Relaxed structures: Pbam PbZrO3(011) on P63/mmc MoTe2(0001)

1 cell of PbZrO3(011) on 8 of MoTe2(0001), with [100] along [1-100]; the film is strained by +4.4% and −1.3% in the plane and −0.6% along its normal. The learned potential PET-MAD placed the film on the substrate, for up to three pairs of terminations. DFT then relaxed up to 6 Å on each side of the interface, with the rest of the substrate held and the rest of the film rigid, and the same atoms of each slab alone.

The strained slab of Pbam PbZrO3(011) alone (72 O, 24 Pb and 24 Zr atoms), relaxed in r2SCAN+rVV10:
120
Lattice="0 6.1415 0 -14.1833 0 0 0 0 34.56" pbc="T T F"
O -0.03 0.464 6.829
O -6.846 5.507 7.196
Pb -12.129 0.541 7.618
Pb -4.747 5.384 7.728
O -4.764 3.224 8.237
Zr -1.077 0.029 8.369
Zr -8.259 6.047 8.398
O -9.281 1.606 8.501
O -12.031 2.595 8.451
O -1.983 4.44 8.826
O -9.429 4.577 8.919
O -2.168 1.488 9.096
O -13.61 6.005 9.497
Zr -10.385 2.948 9.626
Zr -3.31 3.033 9.65
Pb -6.604 2.849 9.728
O -7.03 0.386 9.902
Pb -13.732 3.252 9.908
O -4.452 4.956 10.283
O -4.764 1.873 10.711
O -11.306 1.252 10.823
O -11.716 4.249 10.813
O -9.027 2.707 11.29
Zr -12.771 0.002 11.443
Zr -5.682 6.081 11.421
Pb -9.296 0.357 11.586
O -2.419 3.323 11.597
Pb -2.235 5.674 11.554
O -14.019 1.575 12.043
O -14.17 4.633 12.072
O -6.729 4.505 12.269
O -6.703 1.456 12.618
O -4.206 0.122 12.898
Pb -4.517 2.649 13.08
Zr -0.946 2.961 13.073
Zr -8.034 3.126 13.082
Pb -11.519 3.408 13.051
O -11.857 5.806 13.269
O -9.304 1.335 13.679
O -9.476 4.402 13.806
O -1.941 4.763 14.054
O -2.128 1.693 14.18
O -13.751 3.353 14.598
Zr -10.474 0.061 14.79
Pb -6.891 0.373 14.785
Pb -14.074 5.753 14.813
Zr -3.38 6.038 14.78
O -7.183 2.876 14.961
O -4.753 1.506 15.327
O -4.642 4.585 15.479
O -11.559 1.505 15.743
O -11.456 4.579 15.881
O -9.011 5.922 16.241
Pb -2.151 2.698 16.39
Zr -12.816 2.962 16.425
Zr -5.731 3.13 16.422
Pb -9.27 3.451 16.446
O -2.454 0.3 16.614
O -14.077 4.764 17.029
O -0.077 1.699 17.173
O -6.737 1.325 17.382
O -6.916 4.397 17.526
O -4.352 2.725 17.94
Zr -8.173 0.06 18.129
Pb -11.712 5.713 18.108
Zr -1.075 6.035 18.131
Pb -4.647 0.33 18.167
O -11.985 3.238 18.316
O -9.54 4.577 18.666
O -9.438 1.511 18.813
O -2.165 4.577 19.067
O -2.063 1.508 19.232
O -13.808 0.149 19.594
Pb -6.907 3.408 19.742
Pb -14.089 2.649 19.771
Zr -10.518 2.961 19.764
Zr -3.423 3.126 19.773
O -7.246 5.806 19.96
O -4.693 1.335 20.37
O -4.865 4.402 20.497
O -11.513 4.763 20.745
O -11.701 1.693 20.871
O -9.14 3.353 21.288
Zr -5.863 0.061 21.481
Pb -2.28 0.373 21.476
Pb -9.463 5.753 21.504
Zr -12.952 6.038 21.471
O -2.572 2.876 21.652
O -0.096 1.56 21.93
O -0.056 4.642 22.277
O -6.97 1.455 22.49
O -6.815 4.527 22.469
Pb -11.683 2.668 22.963
Pb -4.556 3.49 22.999
O -4.394 5.853 22.957
Zr -8.211 3.019 23.112
Zr -1.114 3.081 23.134
O -11.948 0.315 23.259
O -9.68 1.771 23.731
O -9.257 4.916 23.742
O -2.023 1.142 23.85
O -2.365 4.211 24.237
O -13.954 2.643 24.657
Pb -7.259 5.905 24.666
Zr -10.604 0.082 24.929
Pb -0.195 0.187 24.851
Zr -3.485 6.114 24.902
O -7.369 3.151 25.052
O -4.606 1.529 25.476
O -11.557 4.601 25.648
O -4.813 4.717 25.729
O -8.95 0.418 26.11
O -11.687 1.426 26.066
Zr -5.717 2.987 26.176
Zr -12.722 3.119 26.158
O -2.027 5.922 26.321
Pb -2.02 3.773 26.865
Pb -8.843 2.468 26.958
O -14.113 3.631 27.407
O -6.753 2.572 27.735
